Relaxed structures from a DFT study of the Ti-terminated C49 TiSi2(010) / 8 F atoms per nm² / Si2-terminated C49 TiSi2(010) junction

They can include metastable forms and reference structures, such as a clean host or a free molecule. Learned potentials proposed many of the starting structures, and made any amorphous part.

The stack (F5Si71Ti38), relaxed in r2SCAN under constraints:
114
Lattice="7.9037 0 0 0.0685 7.9546 0 0 0 39" pbc="T T F"
Ti 6.33 0.795 6.5
Ti 3.182 2.386 6.5
Ti 0.034 3.977 6.5
Ti 4.79 5.568 6.5
Ti 1.642 7.159 6.5
Si 3.952 0 7.106
Si 0.804 1.591 7.106
Si 5.56 3.182 7.106
Si 2.412 4.773 7.106
Si 7.168 6.364 7.106
Si 0 0 8.683
Si 4.756 1.591 8.683
Si 1.608 3.182 8.683
Si 6.364 4.773 8.683
Si 3.216 6.364 8.683
Ti 2.378 0.795 9.289
Ti 7.134 2.386 9.289
Ti 3.986 3.977 9.289
Ti 0.838 5.568 9.289
Ti 5.594 7.159 9.289
Si 6.326 0.795 11.266
Si 0.802 1.595 11.291
Si 3.184 2.384 11.274
Si 5.554 3.178 11.295
Si 7.936 3.982 11.271
Si 2.416 4.769 11.3
Si 4.791 5.563 11.269
Si 7.172 6.369 11.287
Si 1.642 7.162 11.266
Si 4.02 7.948 11.296
Ti 7.891 0.015 13.245
Ti 4.761 1.586 13.27
Ti 1.613 3.181 13.28
Ti 6.364 4.763 13.251
Ti 3.222 6.358 13.278
Si 2.377 0.808 13.918
Si 7.1 2.407 13.921
Si 0.849 5.563 13.894
Si 5.608 7.125 13.921
Si 3.988 3.985 14.01
Si 6.327 0.794 15.495
Si 0.101 3.995 15.466
Si 1.637 7.102 15.466
Si 3.153 2.467 15.62
Si 4.71 5.554 15.638
Ti 0.805 1.583 15.945
Ti 4.003 7.945 15.873
Ti 7.153 6.349 15.984
Ti 5.586 3.228 16.156
Si 3.482 4.012 17.604
Si 2.81 6.344 17.551
F 0.814 1.78 17.806
F 7.267 6.357 17.917
F 6.256 3.173 18.075
Si 3.859 0.474 18.329
F 6.856 0.868 19.134
F 0.528 4.061 19.089
Si 3.251 2.495 19.493
Si 2.004 7.565 19.549
Si 4.561 6.428 19.568
Ti 0.653 2.034 19.826
Ti 5.389 3.817 19.751
Ti 2.202 4.936 19.773
Ti 7.119 7.001 19.819
Si 2.229 1.232 21.748
Si 4.605 2.048 21.683
Si 6.946 2.854 21.742
Si 3.064 6.79 21.707
Si 5.436 7.625 21.742
Si 3.829 4.426 21.806
Si 6.227 5.243 21.763
Si 0.66 5.989 21.78
Si 7.77 0.483 21.87
Si 1.419 3.601 21.873
Ti 6.158 1.266 23.801
Ti 3.04 2.827 23.777
Ti 7.765 4.432 23.819
Ti 4.633 6.043 23.776
Ti 1.498 7.596 23.784
Si 3.795 0.455 24.407
Si 0.654 2.039 24.369
Si 5.394 3.647 24.369
Si 2.26 5.219 24.388
Si 7.01 6.827 24.362
Si 7.745 0.454 25.953
Si 4.602 2.055 25.969
Si 1.451 3.63 25.964
Si 6.203 5.233 25.957
Si 3.056 6.816 25.974
Ti 2.222 1.25 26.564
Ti 6.975 2.845 26.567
Ti 3.828 4.433 26.564
Ti 0.68 6.023 26.565
Ti 5.434 7.615 26.566
Si 3.794 0.455 28.566
Si 6.172 1.251 28.559
Si 0.646 2.046 28.566
Si 3.024 2.842 28.559
Si 5.402 3.637 28.566
Si 7.78 4.432 28.559
Si 2.255 5.228 28.566
Si 4.633 6.023 28.559
Si 7.011 6.819 28.566
Si 1.485 7.614 28.559
Ti 7.746 0.455 30.547
Ti 4.598 2.046 30.547
Ti 1.451 3.637 30.547
Ti 6.206 5.228 30.547
Ti 3.059 6.819 30.547
Si 2.22 1.251 31.153
Si 6.976 2.842 31.153
Si 3.829 4.432 31.153
Si 0.681 6.023 31.153
Si 5.437 7.614 31.153

The stack (F5Si63Ti34), relaxed in r2SCAN under constraints:
102
Lattice="7.9037 0 0 0.0685 7.9546 0 0 0 39" pbc="T T F"
Ti 6.33 0.795 6.5
Ti 3.182 2.386 6.5
Ti 0.034 3.977 6.5
Ti 4.79 5.568 6.5
Ti 1.642 7.159 6.5
Si 3.952 0 7.106
Si 0.804 1.591 7.106
Si 5.56 3.182 7.106
Si 2.412 4.773 7.106
Si 7.168 6.364 7.106
Si 0 0 8.683
Si 4.756 1.591 8.683
Si 1.608 3.182 8.683
Si 6.364 4.773 8.683
Si 3.216 6.364 8.683
Ti 2.378 0.795 9.289
Ti 7.134 2.386 9.289
Ti 3.986 3.977 9.289
Ti 0.838 5.568 9.289
Ti 5.594 7.159 9.289
Si 3.958 0.003 11.325
Si 6.323 0.786 11.304
Si 0.798 1.587 11.303
Si 3.197 2.384 11.284
Si 5.56 3.171 11.315
Si 0.043 3.968 11.275
Si 2.423 4.784 11.293
Si 4.785 5.569 11.3
Si 7.161 6.361 11.324
Si 1.637 7.174 11.281
Ti 1.613 3.221 13.244
Ti 7.855 0.019 13.32
Ti 4.756 1.544 13.333
Ti 6.364 4.759 13.293
Ti 3.183 6.39 13.269
Si 0.814 5.595 13.726
Si 2.337 0.835 13.753
Si 7.152 2.428 13.848
Si 4.007 3.982 13.886
Si 5.578 7.02 14.194
Si 0.074 4.074 15.405
F 4.757 1.355 15.468
F 2.667 6.426 15.494
F 7.849 0.236 15.585
F 2.328 0.694 15.573
Si 5.113 4.954 15.756
F 2.771 2.823 16.204
Ti 7.177 6.411 16.33
Ti 4.137 7.607 16.27
Ti 2.478 4.704 16.518
Ti 0.937 1.9 16.555
Si 5.947 3.053 16.896
Si 0.913 5.704 18.418
Si 5.682 7.269 18.362
Si 0.093 0.096 18.496
Si 2.447 0.912 18.526
Si 4.795 1.659 18.522
Si 6.481 4.893 18.538
Si 3.297 6.471 18.513
Si 1.668 3.337 18.647
Si 4.049 4.105 18.563
Si 7.325 2.459 18.698
Ti 6.389 0.91 20.519
Ti 4.878 5.688 20.505
Ti 1.715 7.288 20.526
Ti 3.275 2.506 20.558
Ti 0.12 4.136 20.574
Si 4.028 0.117 21.123
Si 0.883 1.718 21.137
Si 5.646 3.309 21.142
Si 2.502 4.901 21.116
Si 7.245 6.501 21.123
Si 0.077 0.129 22.713
Si 4.838 1.713 22.714
Si 1.69 3.314 22.714
Si 6.445 4.906 22.716
Si 3.296 6.488 22.707
Ti 2.461 0.922 23.311
Ti 7.214 2.514 23.319
Ti 4.07 4.105 23.314
Ti 0.921 5.701 23.313
Ti 5.673 7.286 23.312
Si 4.033 0.128 25.315
Si 6.411 0.924 25.307
Si 0.885 1.719 25.315
Si 3.263 2.514 25.307
Si 5.641 3.31 25.315
Si 0.115 4.105 25.307
Si 2.493 4.901 25.315
Si 4.871 5.696 25.307
Si 7.249 6.492 25.315
Si 1.723 7.287 25.307
Ti 0.081 0.128 27.295
Ti 4.837 1.719 27.295
Ti 1.689 3.31 27.295
Ti 6.445 4.901 27.295
Ti 3.297 6.492 27.295
Si 2.459 0.924 27.901
Si 7.215 2.514 27.901
Si 4.067 4.105 27.901
Si 0.919 5.696 27.901
Si 5.675 7.287 27.901

The stack (F5Si61Ti33), relaxed in r2SCAN under constraints:
99
Lattice="7.9037 0 0 0.0685 7.9546 0 0 0 39" pbc="T T F"
Ti 6.33 0.795 6.5
Ti 3.182 2.386 6.5
Ti 0.034 3.977 6.5
Ti 4.79 5.568 6.5
Ti 1.642 7.159 6.5
Si 3.952 0 7.106
Si 0.804 1.591 7.106
Si 5.56 3.182 7.106
Si 2.412 4.773 7.106
Si 7.168 6.364 7.106
Si 0 0 8.683
Si 4.756 1.591 8.683
Si 1.608 3.182 8.683
Si 6.364 4.773 8.683
Si 3.216 6.364 8.683
Ti 2.378 0.795 9.289
Ti 7.134 2.386 9.289
Ti 3.986 3.977 9.289
Ti 0.838 5.568 9.289
Ti 5.594 7.159 9.289
Si 6.326 0.784 11.287
Si 0.809 1.594 11.303
Si 3.193 2.383 11.304
Si 5.568 3.162 11.3
Si 0.048 3.972 11.276
Si 2.428 4.779 11.334
Si 4.798 5.568 11.309
Si 7.173 6.358 11.34
Si 1.642 7.161 11.308
Si 4.016 7.944 11.338
Ti 4.777 1.554 13.329
Ti 1.639 3.237 13.305
Ti 6.378 4.742 13.273
Ti 3.161 6.396 13.323
Ti 7.958 7.95 13.311
Si 7.154 2.388 13.495
Si 2.352 0.869 13.863
Si 4.073 3.994 13.93
Si 0.756 5.546 13.997
Si 5.594 7.021 14.091
F 0.028 0.221 15.389
F 4.951 1.537 15.406
F 1.517 3.213 15.39
F 2.729 6.629 15.471
F 2.499 1.007 15.56
Si 5.184 5.074 15.732
Ti 2.545 4.695 16.108
Ti 7.336 6.494 16.085
Ti 4.232 7.832 16.183
Si 6.535 4.69 18.039
Si 7.326 2.311 18.141
Si 4.163 3.871 18.087
Si 0.999 5.52 18.081
Si 4.946 1.53 18.229
Si 1.782 3.099 18.214
Si 5.806 7.127 18.174
Si 0.283 7.915 18.226
Si 2.582 0.709 18.282
Si 3.404 6.279 18.252
Ti 6.528 0.726 20.234
Ti 3.378 2.313 20.249
Ti 0.222 3.906 20.194
Ti 4.994 5.473 20.174
Ti 1.824 7.077 20.246
Si 0.997 1.52 20.802
Si 5.759 3.102 20.788
Si 2.606 4.694 20.757
Si 7.355 6.287 20.762
Si 4.215 7.869 20.762
Si 4.951 1.506 22.376
Si 1.806 3.11 22.375
Si 6.56 4.697 22.366
Si 3.416 6.281 22.362
Si 0.26 7.871 22.376
Ti 2.574 0.714 22.992
Ti 7.33 2.31 22.987
Ti 4.184 3.899 22.987
Ti 1.033 5.487 22.985
Ti 5.79 7.078 22.987
Si 6.53 0.713 24.975
Si 1.004 1.509 24.983
Si 3.382 2.304 24.975
Si 5.76 3.1 24.983
Si 0.235 3.895 24.975
Si 2.613 4.69 24.983
Si 4.991 5.486 24.975
Si 7.369 6.281 24.983
Si 1.843 7.077 24.975
Si 4.221 7.872 24.983
Ti 4.956 1.509 26.963
Ti 1.809 3.1 26.963
Ti 6.564 4.69 26.963
Ti 3.417 6.281 26.963
Ti 0.269 7.872 26.963
Si 2.578 0.713 27.569
Si 7.334 2.304 27.569
Si 4.186 3.895 27.569
Si 1.039 5.486 27.569
Si 5.795 7.077 27.569

The stack (F5Si71Ti38), relaxed in r2SCAN under constraints:
114
Lattice="7.9037 0 0 0.0685 7.9546 0 0 0 39" pbc="T T F"
Ti 6.33 0.795 6.5
Ti 3.182 2.386 6.5
Ti 0.034 3.977 6.5
Ti 4.79 5.568 6.5
Ti 1.642 7.159 6.5
Si 3.952 0 7.106
Si 0.804 1.591 7.106
Si 5.56 3.182 7.106
Si 2.412 4.773 7.106
Si 7.168 6.364 7.106
Si 0 0 8.683
Si 4.756 1.591 8.683
Si 1.608 3.182 8.683
Si 6.364 4.773 8.683
Si 3.216 6.364 8.683
Ti 2.378 0.795 9.289
Ti 7.134 2.386 9.289
Ti 3.986 3.977 9.289
Ti 0.838 5.568 9.289
Ti 5.594 7.159 9.289
Si 6.332 0.789 11.27
Si 0.804 1.596 11.298
Si 3.18 2.387 11.261
Si 5.565 3.178 11.288
Si 0.035 3.979 11.268
Si 2.412 4.776 11.293
Si 4.792 5.567 11.27
Si 7.166 6.364 11.294
Si 1.642 7.164 11.268
Si 4.019 7.95 11.29
Ti 4.767 1.583 13.247
Ti 7.893 0.014 13.273
Ti 1.6 3.19 13.265
Ti 6.379 4.766 13.257
Ti 3.21 6.356 13.277
Si 2.373 0.753 13.928
Si 4.018 3.985 13.92
Si 0.823 5.602 13.917
Si 7.141 2.384 13.97
Si 5.573 7.172 13.966
Si 3.309 2.266 15.369
Si 6.257 0.812 15.538
Si 7.917 4.017 15.499
Si 4.75 5.635 15.532
Si 1.697 7.166 15.595
Ti 2.423 4.728 15.908
Ti 7.156 6.387 16.024
Ti 0.91 1.632 16.095
Ti 5.513 3.233 16.057
Si 2.93 2.996 17.573
Si 2.536 0.425 17.871
F 0.218 1.846 17.936
Si 3.249 6.116 17.893
F 7.055 6.387 17.937
F 5.848 3.225 17.957
F 0.144 4.155 19.145
F 6.341 1.107 19.285
Si 3.035 1.867 19.635
Si 1.588 6.9 19.619
Si 4.581 5.366 19.664
Ti 0.426 1.2 19.837
Ti 5.35 2.773 19.905
Ti 2.081 4.365 19.885
Ti 7.107 5.74 19.9
Si 5.301 6.688 21.735
Si 2.092 0.296 21.767
Si 4.48 1.101 21.806
Si 2.963 5.888 21.787
Si 7.663 7.497 21.845
Si 6.854 1.934 21.945
Si 1.291 2.718 21.86
Si 3.724 3.507 21.883
Si 6.134 4.29 21.893
Si 0.574 5.086 21.97
Ti 2.905 1.892 23.835
Ti 6.035 0.307 23.888
Ti 7.663 3.492 23.935
Ti 4.516 5.117 23.854
Ti 1.368 6.692 23.854
Si 5.268 2.708 24.446
Si 0.526 1.107 24.46
Si 2.149 4.296 24.459
Si 6.89 5.891 24.456
Si 3.739 7.48 24.483
Si 4.478 1.121 26.042
Si 1.339 2.698 26.041
Si 6.078 4.298 26.037
Si 2.938 5.883 26.049
Si 7.688 7.476 26.043
Ti 2.1 0.315 26.647
Ti 3.707 3.5 26.648
Ti 0.56 5.092 26.648
Ti 6.857 1.912 26.653
Ti 5.311 6.682 26.655
Si 6.05 0.317 28.643
Si 2.903 1.908 28.643
Si 7.658 3.499 28.643
Si 4.511 5.09 28.643
Si 1.363 6.681 28.643
Si 0.525 1.113 28.651
Si 5.28 2.704 28.651
Si 2.133 4.295 28.651
Si 6.889 5.886 28.651
Si 3.741 7.476 28.651
Ti 4.476 1.113 30.631
Ti 1.329 2.704 30.631
Ti 6.085 4.295 30.631
Ti 2.937 5.886 30.631
Ti 7.693 7.476 30.631
Si 2.098 0.317 31.237
Si 6.854 1.908 31.237
Si 3.707 3.499 31.237
Si 0.559 5.09 31.237
Si 5.315 6.681 31.237

The stack (F5Si65Ti35), relaxed in r2SCAN under constraints:
105
Lattice="7.9037 0 0 0.0685 7.9546 0 0 0 39" pbc="T T F"
Ti 6.33 0.795 6.5
Ti 3.182 2.386 6.5
Ti 0.034 3.977 6.5
Ti 4.79 5.568 6.5
Ti 1.642 7.159 6.5
Si 3.952 0 7.106
Si 0.804 1.591 7.106
Si 5.56 3.182 7.106
Si 2.412 4.773 7.106
Si 7.168 6.364 7.106
Si 0 0 8.683
Si 4.756 1.591 8.683
Si 1.608 3.182 8.683
Si 6.364 4.773 8.683
Si 3.216 6.364 8.683
Ti 2.378 0.795 9.289
Ti 7.134 2.386 9.289
Ti 3.986 3.977 9.289
Ti 0.838 5.568 9.289
Ti 5.594 7.159 9.289
Si 3.948 0.008 11.307
Si 6.335 0.795 11.283
Si 0.804 1.591 11.31
Si 3.178 2.391 11.284
Si 5.567 3.182 11.312
Si 0.035 3.973 11.31
Si 2.411 4.785 11.338
Si 4.792 5.569 11.31
Si 7.168 6.345 11.331
Si 1.639 7.162 11.297
Ti 4.758 1.597 13.245
Ti 1.626 3.197 13.262
Ti 6.369 4.755 13.324
Ti 3.214 6.375 13.312
Ti 7.954 7.931 13.259
Si 3.993 3.955 13.81
Si 5.583 7.181 13.79
Si 2.32 0.799 13.977
Si 7.198 2.37 14.007
Si 0.828 5.595 14.398
F 4.757 1.619 15.378
Si 2.495 4.534 15.614
Si 4.673 5.765 15.593
F 2.357 1.025 15.653
F 7.171 2.219 15.713
Si 7.164 6.895 15.682
Si 6.434 4.832 17.003
F 2.131 7.095 17.005
Si 4.743 1.627 17.086
F 1.132 2.369 17.156
Ti 2.35 0.937 17.74
Ti 4.119 4.102 17.727
Ti 0.817 5.77 17.687
Ti 7.121 2.479 17.769
Ti 5.634 7.204 17.809
Si 2.417 4.892 19.624
Si 3.946 0.103 19.713
Si 6.34 0.9 19.716
Si 3.189 2.514 19.711
Si 5.576 3.295 19.737
Si 0.054 4.101 19.693
Si 4.784 5.684 19.705
Si 7.195 6.493 19.703
Si 0.794 1.686 19.828
Si 1.633 7.281 19.799
Ti 4.751 1.704 21.745
Ti 6.376 4.888 21.739
Ti 0.003 0.114 21.781
Ti 1.618 3.315 21.751
Ti 3.22 6.472 21.761
Si 2.38 0.913 22.339
Si 7.138 2.506 22.329
Si 3.995 4.093 22.326
Si 0.846 5.687 22.334
Si 5.596 7.274 22.322
Si 6.33 0.913 23.911
Si 3.189 2.505 23.913
Si 0.037 4.095 23.912
Si 4.796 5.685 23.908
Si 1.65 7.274 23.923
Ti 3.958 0.117 24.526
Ti 0.807 1.709 24.525
Ti 5.564 3.3 24.523
Ti 2.418 4.888 24.527
Ti 7.173 6.481 24.523
Si 0.005 0.117 26.517
Si 2.383 0.912 26.525
Si 4.761 1.707 26.517
Si 7.139 2.503 26.525
Si 1.613 3.298 26.517
Si 3.991 4.094 26.525
Si 6.369 4.889 26.517
Si 0.843 5.685 26.525
Si 3.221 6.48 26.517
Si 5.599 7.276 26.525
Ti 6.335 0.912 28.505
Ti 3.187 2.503 28.505
Ti 0.039 4.094 28.505
Ti 4.795 5.685 28.505
Ti 1.647 7.276 28.505
Si 3.957 0.117 29.111
Si 0.809 1.707 29.111
Si 5.565 3.298 29.111
Si 2.417 4.889 29.111
Si 7.173 6.48 29.111

The stack (F5Si71Ti38, net moment 6.8 μB), relaxed in r2SCAN under constraints:
114
Lattice="7.9037 0 0 0.0685 7.9546 0 0 0 39" pbc="T T F"
Ti 6.33 0.795 6.5
Ti 3.182 2.386 6.5
Ti 0.034 3.977 6.5
Ti 4.79 5.568 6.5
Ti 1.642 7.159 6.5
Si 3.952 0 7.106
Si 0.804 1.591 7.106
Si 5.56 3.182 7.106
Si 2.412 4.773 7.106
Si 7.168 6.364 7.106
Si 0 0 8.683
Si 4.756 1.591 8.683
Si 1.608 3.182 8.683
Si 6.364 4.773 8.683
Si 3.216 6.364 8.683
Ti 2.378 0.795 9.289
Ti 7.134 2.386 9.289
Ti 3.986 3.977 9.289
Ti 0.838 5.568 9.289
Ti 5.594 7.159 9.289
Si 6.332 0.79 11.276
Si 0.805 1.598 11.3
Si 3.18 2.387 11.266
Si 5.566 3.18 11.291
Si 0.035 3.98 11.274
Si 2.412 4.777 11.296
Si 4.792 5.568 11.275
Si 7.166 6.366 11.297
Si 1.642 7.166 11.274
Si 4.019 7.952 11.292
Ti 4.767 1.585 13.246
Ti 7.895 0.017 13.271
Ti 1.601 3.193 13.263
Ti 6.38 4.769 13.255
Ti 3.211 6.358 13.275
Si 2.374 0.754 13.933
Si 4.019 3.987 13.921
Si 0.824 5.605 13.921
Si 7.142 2.388 13.972
Si 5.573 7.173 13.969
Si 3.31 2.271 15.371
Si 6.26 0.817 15.537
Si 7.917 4.021 15.501
Si 4.75 5.637 15.533
Si 1.699 7.169 15.6
Ti 2.423 4.73 15.909
Ti 7.155 6.39 16.027
Ti 0.912 1.634 16.096
Ti 5.514 3.235 16.06
Si 2.935 3.004 17.577
Si 2.536 0.424 17.872
F 0.22 1.851 17.938
Si 3.249 6.116 17.897
F 7.052 6.4 17.939
F 5.856 3.226 17.958
F 0.149 4.165 19.134
F 6.339 1.099 19.279
Si 3.029 1.869 19.636
Si 1.591 6.9 19.62
Si 4.582 5.364 19.667
Ti 0.422 1.194 19.834
Ti 5.347 2.766 19.902
Ti 2.082 4.365 19.884
Ti 7.107 5.739 19.899
Si 5.301 6.684 21.738
Si 2.091 0.292 21.767
Si 4.478 1.097 21.806
Si 2.962 5.883 21.79
Si 7.661 7.493 21.845
Si 6.852 1.93 21.943
Si 1.29 2.714 21.857
Si 3.723 3.503 21.882
Si 6.133 4.285 21.89
Si 0.573 5.083 21.97
Ti 2.904 1.89 23.834
Ti 6.034 0.305 23.887
Ti 7.662 3.49 23.933
Ti 4.515 5.114 23.854
Ti 1.367 6.689 23.854
Si 5.267 2.705 24.445
Si 0.525 1.104 24.46
Si 2.148 4.293 24.458
Si 6.89 5.888 24.455
Si 3.738 7.478 24.483
Si 4.478 1.12 26.042
Si 1.338 2.697 26.041
Si 6.077 4.296 26.037
Si 2.937 5.882 26.049
Si 7.687 7.475 26.043
Ti 2.1 0.313 26.647
Ti 3.706 3.498 26.648
Ti 0.559 5.09 26.648
Ti 6.857 1.911 26.653
Ti 5.311 6.681 26.655
Si 6.05 0.317 28.643
Si 2.903 1.908 28.643
Si 7.658 3.499 28.643
Si 4.511 5.09 28.643
Si 1.363 6.681 28.643
Si 0.525 1.113 28.651
Si 5.28 2.704 28.651
Si 2.133 4.295 28.651
Si 6.889 5.886 28.651
Si 3.741 7.476 28.651
Ti 4.476 1.113 30.631
Ti 1.329 2.704 30.631
Ti 6.085 4.295 30.631
Ti 2.937 5.886 30.631
Ti 7.693 7.476 30.631
Si 2.098 0.317 31.237
Si 6.854 1.908 31.237
Si 3.707 3.499 31.237
Si 0.559 5.09 31.237
Si 5.315 6.681 31.237

The stack (F5Si71Ti38, net moment 6.8 μB), relaxed in r2SCAN under constraints:
114
Lattice="7.9037 0 0 0.0685 7.9546 0 0 0 39" pbc="T T F"
Ti 6.33 0.795 6.5
Ti 3.182 2.386 6.5
Ti 0.034 3.977 6.5
Ti 4.79 5.568 6.5
Ti 1.642 7.159 6.5
Si 3.952 0 7.106
Si 0.804 1.591 7.106
Si 5.56 3.182 7.106
Si 2.412 4.773 7.106
Si 7.168 6.364 7.106
Si 0 0 8.683
Si 4.756 1.591 8.683
Si 1.608 3.182 8.683
Si 6.364 4.773 8.683
Si 3.216 6.364 8.683
Ti 2.378 0.795 9.289
Ti 7.134 2.386 9.289
Ti 3.986 3.977 9.289
Ti 0.838 5.568 9.289
Ti 5.594 7.159 9.289
Si 6.328 0.791 11.273
Si 0.804 1.597 11.295
Si 3.181 2.387 11.272
Si 5.564 3.178 11.3
Si 0.035 3.976 11.279
Si 2.417 4.773 11.3
Si 4.795 5.567 11.276
Si 7.164 6.365 11.289
Si 1.643 7.164 11.269
Si 4.02 7.953 11.294
Ti 7.897 0.007 13.227
Ti 4.758 1.604 13.27
Ti 1.611 3.196 13.265
Ti 6.37 4.749 13.273
Ti 3.222 6.359 13.269
Si 2.392 0.797 13.9
Si 0.837 5.584 13.874
Si 5.58 7.185 13.935
Si 7.115 2.355 13.978
Si 4.018 3.962 13.985
Si 3.176 2.336 15.547
Si 7.934 3.984 15.475
Si 4.804 5.62 15.52
Si 1.707 7.175 15.461
Si 6.177 0.782 15.589
Ti 2.439 4.815 15.923
Ti 7.21 6.385 15.934
Ti 0.784 1.554 15.989
Ti 5.538 3.156 16.229
Si 3.997 1.039 17.379
Si 3.37 6.648 17.692
F 7.308 6.264 17.794
F 0.623 1.522 17.879
Si 3.605 3.941 17.937
F 6.407 2.881 18.115
F 6.814 0.208 19.242
F 0.257 4.418 19.183
Si 3.08 1.974 19.374
Si 4.657 5.653 19.461
Si 1.993 7.069 19.621
Ti 5.334 3.157 19.744
Ti 7.283 6.214 19.831
Ti 0.579 1.221 19.865
Ti 2.095 4.505 19.923
Si 4.56 1.367 21.66
Si 5.416 6.944 21.705
Si 2.203 0.535 21.799
Si 6.922 2.172 21.768
Si 1.385 2.924 21.837
Si 3.793 3.755 21.84
Si 6.221 4.562 21.788
Si 3.043 6.131 21.761
Si 7.811 7.729 21.933
Si 0.662 5.343 21.965
Ti 6.131 0.586 23.833
Ti 3.015 2.139 23.798
Ti 4.621 5.374 23.788
Ti 7.74 3.733 23.862
Ti 1.479 6.933 23.869
Si 0.626 1.358 24.405
Si 5.363 2.968 24.396
Si 2.244 4.54 24.407
Si 6.986 6.147 24.404
Si 3.852 7.732 24.436
Si 4.58 1.376 25.998
Si 1.433 2.952 25.989
Si 6.179 4.553 25.989
Si 3.039 6.135 26.003
Si 7.788 7.733 25.996
Ti 2.203 0.572 26.6
Ti 6.954 2.167 26.604
Ti 3.808 3.755 26.596
Ti 0.658 5.343 26.6
Ti 5.411 6.936 26.603
Si 6.152 0.573 28.593
Si 0.626 1.368 28.601
Si 3.004 2.164 28.593
Si 5.382 2.959 28.601
Si 7.76 3.755 28.593
Si 2.234 4.55 28.601
Si 4.612 5.346 28.593
Si 6.99 6.141 28.601
Si 1.464 6.937 28.593
Si 3.842 7.732 28.601
Ti 4.578 1.368 30.581
Ti 1.43 2.959 30.581
Ti 6.186 4.55 30.581
Ti 3.038 6.141 30.581
Ti 7.794 7.732 30.581
Si 2.2 0.573 31.187
Si 6.956 2.164 31.187
Si 3.808 3.755 31.187
Si 0.66 5.346 31.187
Si 5.416 6.937 31.187

The stack (F5Si71Ti38, net moment 6.6 μB), relaxed in r2SCAN under constraints:
114
Lattice="7.9037 0 0 0.0685 7.9546 0 0 0 39" pbc="T T F"
Ti 6.33 0.795 6.5
Ti 3.182 2.386 6.5
Ti 0.034 3.977 6.5
Ti 4.79 5.568 6.5
Ti 1.642 7.159 6.5
Si 3.952 0 7.106
Si 0.804 1.591 7.106
Si 5.56 3.182 7.106
Si 2.412 4.773 7.106
Si 7.168 6.364 7.106
Si 0 0 8.683
Si 4.756 1.591 8.683
Si 1.608 3.182 8.683
Si 6.364 4.773 8.683
Si 3.216 6.364 8.683
Ti 2.378 0.795 9.289
Ti 7.134 2.386 9.289
Ti 3.986 3.977 9.289
Ti 0.838 5.568 9.289
Ti 5.594 7.159 9.289
Si 6.325 0.794 11.271
Si 0.801 1.594 11.293
Si 3.184 2.384 11.279
Si 5.553 3.177 11.296
Si 7.936 3.982 11.275
Si 2.416 4.768 11.302
Si 4.791 5.561 11.274
Si 7.172 6.368 11.288
Si 1.641 7.161 11.272
Si 4.02 7.947 11.298
Ti 7.89 0.013 13.242
Ti 6.365 4.761 13.248
Ti 4.761 1.584 13.266
Ti 1.613 3.18 13.278
Ti 3.221 6.357 13.276
Si 2.376 0.807 13.922
Si 7.099 2.404 13.923
Si 0.849 5.562 13.9
Si 5.606 7.121 13.927
Si 3.988 3.985 14.012
Si 6.327 0.791 15.496
Si 0.098 3.991 15.464
Si 1.636 7.102 15.47
Si 3.151 2.464 15.617
Si 4.705 5.551 15.647
Ti 0.804 1.582 15.948
Ti 4.003 7.944 15.872
Ti 7.151 6.346 15.986
Ti 5.583 3.224 16.152
Si 2.828 6.333 17.546
Si 3.461 3.996 17.588
F 0.814 1.78 17.808
F 7.265 6.353 17.921
F 6.245 3.187 18.071
Si 3.856 0.484 18.327
F 6.858 0.868 19.132
F 0.525 4.057 19.093
Si 3.253 2.502 19.493
Si 2.01 7.562 19.544
Si 4.557 6.444 19.574
Ti 0.655 2.036 19.826
Ti 5.389 3.82 19.758
Ti 2.202 4.937 19.773
Ti 7.118 7.002 19.821
Si 2.231 1.231 21.748
Si 4.606 2.049 21.687
Si 6.948 2.855 21.743
Si 3.063 6.79 21.71
Si 5.436 7.626 21.743
Si 3.829 4.428 21.809
Si 6.228 5.245 21.767
Si 0.66 5.989 21.781
Si 7.771 0.484 21.87
Si 1.42 3.602 21.874
Ti 6.158 1.266 23.803
Ti 3.04 2.828 23.779
Ti 7.766 4.432 23.822
Ti 4.633 6.044 23.778
Ti 1.499 7.597 23.786
Si 3.795 0.456 24.408
Si 0.654 2.04 24.37
Si 5.394 3.648 24.37
Si 2.261 5.22 24.389
Si 7.01 6.827 24.364
Si 7.745 0.455 25.954
Si 4.602 2.055 25.969
Si 1.452 3.631 25.964
Si 6.204 5.234 25.958
Si 3.056 6.817 25.975
Ti 2.223 1.251 26.565
Ti 6.975 2.845 26.567
Ti 3.829 4.434 26.564
Ti 0.681 6.024 26.566
Ti 5.434 7.615 26.567
Si 3.794 0.455 28.566
Si 6.172 1.251 28.559
Si 0.646 2.046 28.566
Si 3.024 2.842 28.559
Si 5.402 3.637 28.566
Si 7.78 4.432 28.559
Si 2.255 5.228 28.566
Si 4.633 6.023 28.559
Si 7.011 6.819 28.566
Si 1.485 7.614 28.559
Ti 7.746 0.455 30.547
Ti 4.598 2.046 30.547
Ti 1.451 3.637 30.547
Ti 6.206 5.228 30.547
Ti 3.059 6.819 30.547
Si 2.22 1.251 31.153
Si 6.976 2.842 31.153
Si 3.829 4.432 31.153
Si 0.681 6.023 31.153
Si 5.437 7.614 31.153
